Relaxed structures from a DFT study of the reaction N-H* + Hf(NMe2)4 → N-Hf(NMe2)3* + HNMe2 (first ligand exchange) on GaN(10-10), with one NH2 on each top Ga and one H on each top N

They can include metastable forms and reference structures, such as a clean host or a free molecule. Learned potentials proposed many of the starting structures, and made any amorphous part.

A slab (C6Ga48H53HfN63), relaxed in r2SCAN+rVV10 with the first 72 atoms held:
171
Lattice="10.8451 0 0 -4.9375 9.0948 0 0 0 32.5" pbc="T T F"
H 2.153 0.94 6
H 4.947 2.454 6.001
H 7.739 3.969 6
H -0.313 5.485 6.001
H 2.476 7.003 6
H 5.271 8.517 6.001
H 4.32 0.944 6.148
H 7.113 2.458 6.148
H -0.94 3.975 6.149
H 1.854 5.49 6.149
H 4.644 7.007 6.148
H -3.407 8.523 6.148
N 1.445 0.383 6.471
N 4.237 1.899 6.471
N 7.03 3.414 6.471
N -1.023 4.93 6.472
N 1.769 6.446 6.472
N 4.561 7.962 6.471
H 8.385 1.216 7.479
H 0.332 2.733 7.479
H 3.125 4.248 7.479
H 5.918 5.764 7.479
H -2.135 7.279 7.479
H 0.656 8.796 7.479
Ga 1.394 0.711 8.309
Ga 4.186 2.227 8.309
Ga 6.979 3.743 8.309
Ga -1.074 5.258 8.309
Ga 1.718 6.775 8.31
Ga 4.51 8.29 8.309
N 8.537 0.934 8.448
N 0.484 2.45 8.448
N 3.276 3.966 8.448
N 6.068 5.481 8.448
N -1.985 6.997 8.448
N 0.807 8.513 8.448
Ga 6.809 0.778 9.312
N 3.084 0.95 9.274
Ga -1.244 2.294 9.312
N 5.876 2.466 9.274
Ga 1.548 3.81 9.312
N 8.668 3.982 9.274
Ga 4.341 5.326 9.312
N 0.615 5.498 9.275
Ga -3.712 6.841 9.312
N 3.407 7.013 9.274
Ga -0.92 8.357 9.312
N 6.199 8.529 9.274
N 7.122 0.198 11.128
Ga 2.79 1.514 11.105
N -0.93 1.714 11.127
Ga 5.582 3.03 11.106
N 1.862 3.23 11.127
Ga 8.374 4.546 11.106
N 4.654 4.745 11.127
Ga 0.321 6.062 11.106
N -3.399 6.261 11.127
Ga 3.113 7.577 11.106
N -0.607 7.777 11.128
Ga 5.905 9.093 11.105
Ga 5.421 0.001 12.048
N 1.697 0.198 12.031
Ga 8.213 1.517 12.048
N 4.489 1.714 12.031
Ga 0.16 3.033 12.048
N 7.282 3.229 12.032
Ga 2.952 4.549 12.048
N -0.771 4.745 12.032
Ga 5.745 6.064 12.048
N 2.021 6.261 12.031
Ga -2.309 7.58 12.048
N 4.813 7.777 12.031
Ga 1.395 0.758 13.865
N 8.515 0.954 13.873
Ga 4.184 2.275 13.862
N 0.466 2.47 13.877
Ga 6.979 3.791 13.862
N 3.252 3.987 13.877
Ga -1.07 5.308 13.863
N 6.048 5.503 13.876
Ga 1.719 6.822 13.867
N -2.002 7.019 13.875
Ga 4.509 8.338 13.865
N 0.786 8.532 13.876
Ga 6.815 0.754 14.795
N 3.096 0.955 14.787
Ga 9.61 2.272 14.79
N 5.888 2.469 14.779
Ga 1.554 3.787 14.807
N -2.161 3.987 14.777
Ga 4.345 5.307 14.794
N 0.629 5.504 14.791
Ga -3.702 6.822 14.795
N 3.42 7.023 14.796
Ga -0.913 8.335 14.802
N 6.209 8.533 14.786
Ga -0.004 0.007 16.608
N 7.116 0.195 16.629
Ga 2.78 1.534 16.606
N 9.903 1.696 16.614
Ga 5.57 3.056 16.591
N 1.847 3.223 16.637
Ga -2.47 4.574 16.592
N 4.637 4.744 16.617
Ga 0.312 6.077 16.614
N -3.399 6.266 16.618
Ga 3.109 7.595 16.62
N -0.613 7.775 16.63
N 1.719 0.172 17.484
Ga 8.221 1.508 17.54
N 4.511 1.695 17.479
N 7.297 3.217 17.455
N -0.752 4.712 17.477
N 2.039 6.237 17.497
N 4.837 7.747 17.505
Ga 0.153 2.968 17.611
Ga 2.956 4.508 17.589
Ga 5.765 6.01 17.575
Ga -2.299 7.543 17.601
Ga 0.487 9.063 17.588
H 1.5 0.549 18.414
H 4.35 2.062 18.422
H 7.123 3.607 18.39
H -0.925 5.056 18.427
H 1.865 6.592 18.442
H 4.722 8.034 18.482
N 0.317 2.334 19.348
N 3.332 3.895 19.335
N 6.129 5.319 19.286
N -1.956 6.918 19.345
N 0.806 8.457 19.348
N 8.359 1.06 19.405
H 7.817 0.201 19.518
H 2.719 3.135 19.613
H 5.373 4.7 19.579
H -2.62 6.193 19.608
H 0.119 7.745 19.595
H 7.79 1.762 19.88
H 0.88 3.005 19.873
H 6.189 6.047 19.989
H 5.658 0.083 20.058
H 3.246 4.599 20.061
H -2.027 7.633 20.063
H 2.437 1.059 20.609
H 3.067 7.958 20.717
H 4.09 6.521 20.783
Hf -0.633 1.334 20.915
C 3.915 7.513 21.238
N 5.111 8.332 21.205
H 8.254 4.473 21.648
C 2.404 1.305 21.677
H -0.832 4.268 21.74
H 3.089 2.154 21.843
H 6.219 6.607 21.791
H -3.756 8.141 21.942
H 6.803 2.475 22.028
N 8.924 2.492 21.992
C 6.111 7.676 22.041
N 1.055 1.599 22.099
H 2.837 0.45 22.227
C -1.782 3.923 22.157
H 3.585 7.318 22.273
H 7.587 0.919 22.389
C 7.672 2.003 22.522
H 5.835 7.704 23.108
H -1.806 4.215 23.218
C 1.036 1.907 23.514
H 7.573 2.208 23.598
H 0.024 2.161 23.834
H 1.696 2.756 23.753
H 1.383 1.056 24.123

A slab (C6Ga48H53HfN63), relaxed in r2SCAN+rVV10 with the first 72 atoms held:
171
Lattice="10.8451 0 0 -4.9375 9.0948 0 0 0 32.5" pbc="T T F"
H 2.153 0.94 6
H 4.947 2.454 6.001
H 7.739 3.969 6
H -0.313 5.485 6.001
H 2.476 7.003 6
H 5.271 8.517 6.001
H 4.32 0.944 6.148
H 7.113 2.458 6.148
H -0.94 3.975 6.149
H 1.854 5.49 6.149
H 4.644 7.007 6.148
H -3.407 8.523 6.148
N 1.445 0.383 6.471
N 4.237 1.899 6.471
N 7.03 3.414 6.471
N -1.023 4.93 6.472
N 1.769 6.446 6.472
N 4.561 7.962 6.471
H 8.385 1.216 7.479
H 0.332 2.733 7.479
H 3.125 4.248 7.479
H 5.918 5.764 7.479
H -2.135 7.279 7.479
H 0.656 8.796 7.479
Ga 1.394 0.711 8.309
Ga 4.186 2.227 8.309
Ga 6.979 3.743 8.309
Ga -1.074 5.258 8.309
Ga 1.718 6.775 8.31
Ga 4.51 8.29 8.309
N 8.537 0.934 8.448
N 0.484 2.45 8.448
N 3.276 3.966 8.448
N 6.068 5.481 8.448
N -1.985 6.997 8.448
N 0.807 8.513 8.448
Ga 6.809 0.778 9.312
N 3.084 0.95 9.274
Ga -1.244 2.294 9.312
N 5.876 2.466 9.274
Ga 1.548 3.81 9.312
N 8.668 3.982 9.274
Ga 4.341 5.326 9.312
N 0.615 5.498 9.275
Ga -3.712 6.841 9.312
N 3.407 7.013 9.274
Ga -0.92 8.357 9.312
N 6.199 8.529 9.274
N 7.122 0.198 11.128
Ga 2.79 1.514 11.105
N -0.93 1.714 11.127
Ga 5.582 3.03 11.106
N 1.862 3.23 11.127
Ga 8.374 4.546 11.106
N 4.654 4.745 11.127
Ga 0.321 6.062 11.106
N -3.399 6.261 11.127
Ga 3.113 7.577 11.106
N -0.607 7.777 11.128
Ga 5.905 9.093 11.105
Ga 5.421 0.001 12.048
N 1.697 0.198 12.031
Ga 8.213 1.517 12.048
N 4.489 1.714 12.031
Ga 0.16 3.033 12.048
N 7.282 3.229 12.032
Ga 2.952 4.549 12.048
N -0.771 4.745 12.032
Ga 5.745 6.064 12.048
N 2.021 6.261 12.031
Ga -2.309 7.58 12.048
N 4.813 7.777 12.031
Ga 1.394 0.758 13.863
N 8.515 0.954 13.878
Ga 4.184 2.274 13.862
N 0.467 2.471 13.875
Ga 6.978 3.789 13.863
N 3.257 3.988 13.874
Ga -1.073 5.308 13.862
N 6.048 5.502 13.875
Ga 1.717 6.822 13.868
N -2.002 7.02 13.874
Ga 4.507 8.338 13.864
N 0.79 8.535 13.88
Ga 6.818 0.754 14.804
N 3.095 0.954 14.782
Ga -1.232 2.275 14.79
N 5.887 2.466 14.783
Ga 1.557 3.791 14.8
N -2.164 3.986 14.779
Ga 4.346 5.307 14.796
N 0.625 5.504 14.789
Ga -3.703 6.821 14.792
N 3.417 7.023 14.801
Ga -0.912 8.336 14.801
N 6.207 8.531 14.782
Ga -0.004 0.012 16.601
Ga 2.775 1.539 16.6
N 9.913 1.707 16.615
Ga 5.565 3.053 16.597
N 1.863 3.239 16.621
Ga -2.469 4.572 16.596
N 4.649 4.751 16.619
Ga 0.312 6.069 16.613
N -3.39 6.267 16.613
Ga 3.107 7.589 16.626
N -0.601 7.775 16.629
N 7.128 0.199 16.651
N 1.715 0.165 17.468
Ga 8.236 1.528 17.543
N 4.5 1.692 17.473
N 7.292 3.218 17.463
N -0.752 4.699 17.485
N 2.031 6.234 17.497
N 4.838 7.744 17.502
Ga 0.191 2.97 17.61
Ga 2.975 4.517 17.593
Ga 5.783 6.015 17.574
Ga -2.286 7.557 17.585
Ga 0.493 9.071 17.589
H 1.486 0.559 18.393
H 4.28 2.042 18.413
H 7.075 3.58 18.401
H -0.969 5.015 18.434
H 1.817 6.581 18.438
H 4.755 8.035 18.479
N 0.552 2.312 19.308
N 3.351 3.886 19.322
N 6.17 5.348 19.291
N -1.985 6.915 19.327
N 8.496 1.177 19.42
N 0.763 8.461 19.359
H 8.417 0.176 19.578
H 1.493 2.625 19.551
H 4.302 4.103 19.61
H 7.11 5.64 19.562
H -1.014 6.978 19.614
H 1.537 8.924 19.82
H 7.69 1.589 19.888
H -0.043 8.652 19.947
H 5.55 5.682 20.021
H 2.736 4.204 20.063
H -2.534 7.367 20.051
H 2.58 1.462 21.023
Hf -0.541 1.712 20.958
H 3.974 7.019 20.95
H -2.178 5.08 21.308
N 5.213 8.728 21.301
H 6.456 7.011 21.444
H 3.108 8.5 21.387
H 6.858 3.329 21.457
H -0.508 4.586 21.629
C 4.03 7.939 21.565
H -3.55 8.564 21.579
N 8.94 3.022 21.753
C 6.373 8.038 21.834
C -1.549 4.418 21.921
C 2.406 1.804 22.048
H 7.318 1.717 22.063
C 7.563 2.785 22.112
H 3.043 2.69 22.203
N 1.01 2.097 22.279
H 3.985 7.607 22.615
H 2.783 1.023 22.731
H 6.343 7.957 22.933
H -1.652 4.739 22.97
H 7.349 3.105 23.143
C 0.823 2.569 23.636
H -0.228 2.792 23.825
H 1.407 3.483 23.833
H 1.148 1.82 24.377

A slab (C6Ga48H53HfN63), relaxed in r2SCAN+rVV10 with the first 72 atoms held:
171
Lattice="10.8451 0 0 -4.9375 9.0948 0 0 0 32.5" pbc="T T F"
H 2.153 0.94 6
H 4.947 2.454 6.001
H 7.739 3.969 6
H -0.313 5.485 6.001
H 2.476 7.003 6
H 5.271 8.517 6.001
H 4.32 0.944 6.148
H 7.113 2.458 6.148
H -0.94 3.975 6.149
H 1.854 5.49 6.149
H 4.644 7.007 6.148
H -3.407 8.523 6.148
N 1.445 0.383 6.471
N 4.237 1.899 6.471
N 7.03 3.414 6.471
N -1.023 4.93 6.472
N 1.769 6.446 6.472
N 4.561 7.962 6.471
H 8.385 1.216 7.479
H 0.332 2.733 7.479
H 3.125 4.248 7.479
H 5.918 5.764 7.479
H -2.135 7.279 7.479
H 0.656 8.796 7.479
Ga 1.394 0.711 8.309
Ga 4.186 2.227 8.309
Ga 6.979 3.743 8.309
Ga -1.074 5.258 8.309
Ga 1.718 6.775 8.31
Ga 4.51 8.29 8.309
N 8.537 0.934 8.448
N 0.484 2.45 8.448
N 3.276 3.966 8.448
N 6.068 5.481 8.448
N -1.985 6.997 8.448
N 0.807 8.513 8.448
Ga 6.809 0.778 9.312
N 3.084 0.95 9.274
Ga -1.244 2.294 9.312
N 5.876 2.466 9.274
Ga 1.548 3.81 9.312
N 8.668 3.982 9.274
Ga 4.341 5.326 9.312
N 0.615 5.498 9.275
Ga -3.712 6.841 9.312
N 3.407 7.013 9.274
Ga -0.92 8.357 9.312
N 6.199 8.529 9.274
N 7.122 0.198 11.128
Ga 2.79 1.514 11.105
N -0.93 1.714 11.127
Ga 5.582 3.03 11.106
N 1.862 3.23 11.127
Ga 8.374 4.546 11.106
N 4.654 4.745 11.127
Ga 0.321 6.062 11.106
N -3.399 6.261 11.127
Ga 3.113 7.577 11.106
N -0.607 7.777 11.128
Ga 5.905 9.093 11.105
Ga 5.421 0.001 12.048
N 1.697 0.198 12.031
Ga 8.213 1.517 12.048
N 4.489 1.714 12.031
Ga 0.16 3.033 12.048
N 7.282 3.229 12.032
Ga 2.952 4.549 12.048
N -0.771 4.745 12.032
Ga 5.745 6.064 12.048
N 2.021 6.261 12.031
Ga -2.309 7.58 12.048
N 4.813 7.777 12.031
Ga 1.395 0.758 13.865
N 8.515 0.954 13.874
Ga 4.184 2.275 13.862
N 0.466 2.47 13.877
Ga 6.979 3.791 13.862
N 3.252 3.986 13.877
Ga -1.07 5.308 13.862
N 6.048 5.503 13.876
Ga 1.719 6.822 13.867
N -2.002 7.019 13.875
Ga 4.509 8.338 13.865
N 0.786 8.532 13.876
Ga 6.815 0.753 14.795
N 3.096 0.955 14.788
Ga 9.61 2.271 14.791
N 5.888 2.468 14.778
Ga 1.554 3.787 14.807
N -2.161 3.986 14.777
Ga 4.345 5.307 14.794
N 0.629 5.504 14.791
Ga -3.702 6.822 14.794
N 3.42 7.023 14.796
Ga -0.913 8.335 14.802
N 6.209 8.533 14.787
Ga -0.004 0.007 16.61
N 7.115 0.195 16.629
Ga 2.78 1.533 16.606
N 9.903 1.695 16.615
Ga 5.569 3.055 16.59
N 1.846 3.222 16.637
Ga -2.471 4.575 16.591
N 4.637 4.744 16.616
Ga 0.312 6.077 16.613
N -3.399 6.267 16.618
Ga 3.109 7.595 16.621
N -0.613 7.776 16.63
N 1.719 0.172 17.486
Ga 8.22 1.508 17.54
N 4.511 1.695 17.479
N 7.297 3.218 17.452
N -0.752 4.712 17.476
N 2.039 6.237 17.496
N 4.837 7.746 17.507
Ga 0.153 2.968 17.612
Ga 2.956 4.508 17.587
Ga 5.765 6.009 17.575
Ga -2.299 7.542 17.602
Ga 0.487 9.063 17.589
H 1.502 0.549 18.416
H 4.349 2.065 18.421
H 7.123 3.607 18.388
H -0.925 5.056 18.426
H 1.865 6.591 18.442
H 4.723 8.032 18.485
N 3.333 3.891 19.332
N 6.132 5.314 19.284
N -1.956 6.911 19.344
N 0.805 8.456 19.348
N 8.352 1.067 19.405
N 0.316 2.344 19.353
H 7.81 0.209 19.522
H 2.707 3.143 19.614
H 5.38 4.69 19.576
H -2.62 6.184 19.601
H 0.119 7.743 19.595
H 7.783 1.772 19.876
H 0.872 3.022 19.876
H 6.189 6.04 19.99
H 5.658 0.082 20.059
H 3.263 4.599 20.056
H -2.031 7.622 20.066
H 2.422 1.078 20.642
H 3.083 7.937 20.684
H 4.115 6.511 20.802
Hf -0.642 1.346 20.918
C 3.927 7.513 21.228
N 5.119 8.339 21.186
H 8.199 4.473 21.644
C 2.384 1.345 21.704
H -0.884 4.292 21.696
H 6.233 6.622 21.782
H 3.055 2.209 21.853
H -3.742 8.157 21.911
H 6.781 2.461 22.033
N 8.902 2.503 21.98
C 6.125 7.693 22.023
N 1.03 1.626 22.119
C -1.819 3.936 22.136
H 2.83 0.509 22.272
H 3.585 7.342 22.263
H 7.587 0.916 22.389
C 7.66 2.001 22.521
H 5.859 7.731 23.092
H -1.821 4.233 23.196
C 1.003 1.954 23.53
H 7.566 2.205 23.597
H -0.013 2.198 23.845
H 1.649 2.816 23.759
H 1.36 1.117 24.152

A slab (C6Ga48H53HfN63), relaxed in r2SCAN+rVV10 with the first 72 atoms held:
171
Lattice="10.8451 0 0 -4.9375 9.0948 0 0 0 32.5" pbc="T T F"
H 2.153 0.94 6
H 4.947 2.454 6.001
H 7.739 3.969 6
H -0.313 5.485 6.001
H 2.476 7.002 6
H 5.27 8.517 6.001
H 4.32 0.944 6.148
H 7.113 2.458 6.148
H -0.94 3.975 6.149
H 1.854 5.49 6.149
H 4.644 7.007 6.148
H -3.407 8.523 6.148
N 1.445 0.383 6.471
N 4.237 1.899 6.471
N 7.03 3.414 6.471
N -1.023 4.93 6.472
N 1.769 6.446 6.472
N 4.561 7.962 6.471
H 8.385 1.216 7.479
H 0.332 2.733 7.479
H 3.125 4.248 7.479
H 5.918 5.764 7.479
H -2.136 7.279 7.479
H 0.656 8.796 7.479
Ga 1.394 0.711 8.309
Ga 4.186 2.227 8.309
Ga 6.978 3.742 8.309
Ga -1.074 5.258 8.31
Ga 1.718 6.775 8.31
Ga 4.51 8.29 8.309
N 8.537 0.934 8.448
N 0.484 2.45 8.448
N 3.276 3.966 8.448
N 6.068 5.481 8.448
N -1.985 6.997 8.448
N 0.807 8.513 8.448
Ga 6.809 0.778 9.312
N 3.084 0.95 9.274
Ga -1.244 2.294 9.312
N 5.876 2.466 9.274
Ga 1.548 3.81 9.312
N 8.668 3.982 9.274
Ga 4.341 5.326 9.312
N 0.615 5.498 9.275
Ga -3.712 6.842 9.312
N 3.407 7.013 9.274
Ga -0.92 8.357 9.312
N 6.199 8.529 9.274
N 7.122 0.198 11.128
Ga 2.79 1.514 11.105
N -0.93 1.714 11.127
Ga 5.582 3.03 11.106
N 1.862 3.23 11.127
Ga 8.374 4.546 11.106
N 4.654 4.746 11.127
Ga 0.321 6.062 11.106
N -3.399 6.261 11.127
Ga 3.113 7.577 11.106
N -0.607 7.777 11.128
Ga 5.905 9.093 11.105
Ga 5.421 0.001 12.048
N 1.697 0.198 12.031
Ga 8.213 1.517 12.047
N 4.49 1.714 12.031
Ga 0.16 3.033 12.048
N 7.282 3.229 12.032
Ga 2.952 4.549 12.048
N -0.771 4.745 12.031
Ga 5.744 6.064 12.048
N 2.021 6.261 12.031
Ga -2.309 7.58 12.048
N 4.813 7.777 12.031
Ga 1.395 0.758 13.865
N 8.516 0.954 13.874
Ga 4.183 2.275 13.862
N 0.466 2.47 13.878
Ga 6.979 3.791 13.862
N 3.252 3.986 13.877
Ga -1.07 5.308 13.862
N 6.048 5.502 13.876
Ga 1.72 6.821 13.867
N -2.003 7.019 13.874
Ga 4.509 8.338 13.865
N 0.786 8.531 13.875
Ga 6.814 0.753 14.791
N 3.096 0.955 14.79
Ga -1.234 2.272 14.793
N 5.887 2.468 14.778
Ga 1.554 3.786 14.81
N -2.161 3.986 14.777
Ga 4.345 5.305 14.795
N 0.63 5.503 14.789
Ga -3.703 6.822 14.793
N 3.421 7.023 14.795
Ga -0.913 8.335 14.801
N 6.21 8.534 14.788
Ga -0.003 0.007 16.611
N 7.114 0.193 16.621
Ga 2.781 1.533 16.61
N 9.906 1.697 16.621
Ga 5.569 3.054 16.591
N 1.847 3.221 16.642
Ga -2.471 4.576 16.59
N 4.637 4.743 16.617
Ga 0.313 6.077 16.611
N -3.402 6.267 16.617
Ga 3.11 7.593 16.62
N -0.613 7.775 16.627
N 1.718 0.174 17.491
Ga 8.216 1.508 17.53
N 4.514 1.691 17.482
N 7.297 3.218 17.452
N -0.753 4.715 17.473
N 2.041 6.235 17.494
N 4.837 7.748 17.508
Ga 0.152 2.973 17.618
Ga 2.957 4.507 17.593
Ga 5.763 6.01 17.575
Ga -2.299 7.542 17.596
Ga 0.49 9.058 17.587
H 1.506 0.539 18.427
H 4.351 2.061 18.423
H 7.128 3.604 18.389
H -0.927 5.061 18.422
H 1.861 6.599 18.436
H 4.73 8.039 18.486
N 3.335 3.885 19.337
N 6.122 5.315 19.285
N -1.957 6.908 19.335
N 0.813 8.41 19.331
N 8.314 1.05 19.392
N 0.315 2.393 19.378
H 7.889 0.126 19.476
H 2.692 3.151 19.62
H 5.376 4.683 19.574
H -2.625 6.185 19.593
H 0.102 7.721 19.578
H 7.631 1.666 19.831
H 0.83 3.116 19.884
H 6.178 6.034 19.999
H 5.718 0.022 20.059
H 3.276 4.595 20.061
H -2.026 7.617 20.058
Hf -0.752 1.5 20.933
H 4.159 6.636 20.891
H 3.084 8.035 20.923
H 2.329 1.382 21.003
N 5.145 8.493 21.186
H 8.075 4.641 21.377
C 3.997 7.625 21.358
H 6.555 2.669 21.63
H -1.035 4.42 21.675
H 6.414 6.849 21.661
H -3.643 8.429 21.677
N 8.671 2.663 21.839
C 6.27 7.914 21.908
C 2.166 1.728 22.03
C -2.032 4.096 21.987
H 7.271 1.126 22.161
C 7.359 2.215 22.242
H 2.766 2.644 22.17
N 0.762 1.947 22.287
H 3.784 7.428 22.422
H 2.597 0.969 22.705
H -2.172 4.415 23.031
H 6.134 7.954 23.001
H 7.137 2.479 23.286
C 0.577 2.385 23.655
H -0.479 2.566 23.858
H 1.131 3.315 23.863
H 0.939 1.635 24.377

A slab (C6Ga48H53HfN63), relaxed in r2SCAN+rVV10 with the first 72 atoms held:
171
Lattice="10.8451 0 0 -4.9375 9.0948 0 0 0 32.5" pbc="T T F"
H 2.153 0.94 6
H 4.947 2.454 6.001
H 7.739 3.969 6
H -0.313 5.485 6.001
H 2.476 7.003 6
H 5.271 8.517 6.001
H 4.32 0.944 6.148
H 7.113 2.458 6.148
H -0.94 3.975 6.149
H 1.854 5.49 6.149
H 4.644 7.007 6.148
H -3.407 8.523 6.148
N 1.445 0.383 6.471
N 4.237 1.899 6.471
N 7.03 3.414 6.471
N -1.023 4.93 6.472
N 1.769 6.446 6.472
N 4.561 7.962 6.471
H 8.385 1.216 7.479
H 0.332 2.733 7.479
H 3.125 4.248 7.479
H 5.918 5.764 7.479
H -2.135 7.279 7.479
H 0.656 8.796 7.479
Ga 1.394 0.711 8.309
Ga 4.186 2.227 8.309
Ga 6.979 3.743 8.309
Ga -1.074 5.258 8.309
Ga 1.718 6.775 8.31
Ga 4.51 8.29 8.309
N 8.537 0.934 8.448
N 0.484 2.45 8.448
N 3.276 3.966 8.448
N 6.068 5.481 8.448
N -1.985 6.997 8.448
N 0.807 8.513 8.448
Ga 6.809 0.778 9.312
N 3.084 0.95 9.274
Ga -1.244 2.294 9.312
N 5.876 2.466 9.274
Ga 1.548 3.81 9.312
N 8.668 3.982 9.274
Ga 4.341 5.326 9.312
N 0.615 5.498 9.275
Ga -3.712 6.841 9.312
N 3.407 7.013 9.274
Ga -0.92 8.357 9.312
N 6.199 8.529 9.274
N 7.122 0.198 11.128
Ga 2.79 1.514 11.105
N -0.93 1.714 11.127
Ga 5.582 3.03 11.106
N 1.862 3.23 11.127
Ga 8.374 4.546 11.106
N 4.654 4.745 11.127
Ga 0.321 6.062 11.106
N -3.399 6.261 11.127
Ga 3.113 7.577 11.106
N -0.607 7.777 11.128
Ga 5.905 9.093 11.105
Ga 5.421 0.001 12.048
N 1.697 0.198 12.031
Ga 8.213 1.517 12.048
N 4.489 1.714 12.031
Ga 0.16 3.033 12.048
N 7.282 3.229 12.032
Ga 2.952 4.549 12.048
N -0.771 4.745 12.032
Ga 5.745 6.064 12.048
N 2.021 6.261 12.031
Ga -2.309 7.58 12.048
N 4.813 7.777 12.031
Ga 1.394 0.758 13.861
N 8.511 0.953 13.877
Ga 4.189 2.276 13.859
N 0.465 2.472 13.876
Ga 6.98 3.789 13.863
N 3.257 3.99 13.876
Ga -1.073 5.309 13.863
N 6.049 5.501 13.875
Ga 1.717 6.822 13.869
N -2 7.021 13.876
Ga 4.504 8.336 13.861
N 0.787 8.533 13.883
Ga 6.816 0.754 14.811
N 3.101 0.952 14.772
Ga 9.606 2.273 14.792
N 5.889 2.468 14.78
Ga 1.555 3.794 14.795
N -2.16 3.989 14.779
Ga 4.349 5.309 14.802
N 0.623 5.508 14.802
Ga -3.704 6.821 14.79
N 3.415 7.021 14.795
Ga -0.91 8.332 14.808
N 6.207 8.53 14.772
Ga 10.821 0.01 16.587
Ga 2.782 1.545 16.579
N 9.898 1.705 16.614
Ga 5.573 3.059 16.595
N 1.855 3.237 16.617
Ga -2.474 4.561 16.598
N 4.652 4.756 16.625
Ga 0.31 6.071 16.628
N -3.383 6.265 16.609
Ga 3.121 7.593 16.621
N 7.115 0.186 16.651
N -0.609 7.771 16.657
N 1.704 0.19 17.427
N 4.497 1.702 17.466
N 7.3 3.202 17.452
N -0.754 4.703 17.506
N 2.041 6.233 17.501
N 4.846 7.737 17.491
Ga 8.222 1.491 17.593
Ga 0.177 2.969 17.578
Ga 2.978 4.499 17.585
Ga 5.799 6.012 17.613
Ga -2.321 7.569 17.562
Ga 0.484 9.089 17.603
H 1.542 0.577 18.365
H 4.308 2.093 18.398
H 7.097 3.61 18.375
H 4.676 8.109 18.433
H -0.952 4.96 18.477
H 1.877 6.505 18.469
N 0.542 2.23 19.275
N 3.297 3.83 19.312
N 6.224 5.387 19.305
N 8.558 0.895 19.352
N 0.5 8.669 19.445
H -0.154 1.521 19.503
N -2.288 7.264 19.463
H 2.557 3.204 19.619
H 5.455 4.796 19.621
H 7.722 0.458 19.728
H -1.371 7.621 19.76
H -2.928 7.978 19.817
H 1.245 8.102 19.83
H 5.364 0.393 20.041
H 8.757 1.663 19.987
H 0.491 2.9 20.035
H 3.451 4.504 20.054
H -0.14 6.213 20.073
H 6.453 2.811 20.377
H 0.688 4.741 20.585
C -0.081 5.479 20.875
Hf 7.521 5.651 20.914
N -1.36 4.862 21.151
C 6.214 2.87 21.444
H 5.143 2.624 21.553
H -0.422 3.058 21.8
H 0.333 6 21.758
H 5.014 7.18 21.781
H 5.681 8.822 21.807
H 6.778 2.066 21.953
N 6.525 4.175 21.978
C -1.142 3.82 22.148
N -3.761 7.254 22.096
H -2.71 9.093 22.25
C 5.762 7.819 22.258
H 8.771 3.314 22.397
H -1.747 7.633 22.557
C -2.737 8.082 22.694
H -0.719 4.229 23.081
H 5.49 7.919 23.32
C 6.169 4.235 23.38
H 5.098 4.023 23.535
H 6.384 5.225 23.786
H -2.894 8.21 23.775
H 6.726 3.493 23.976
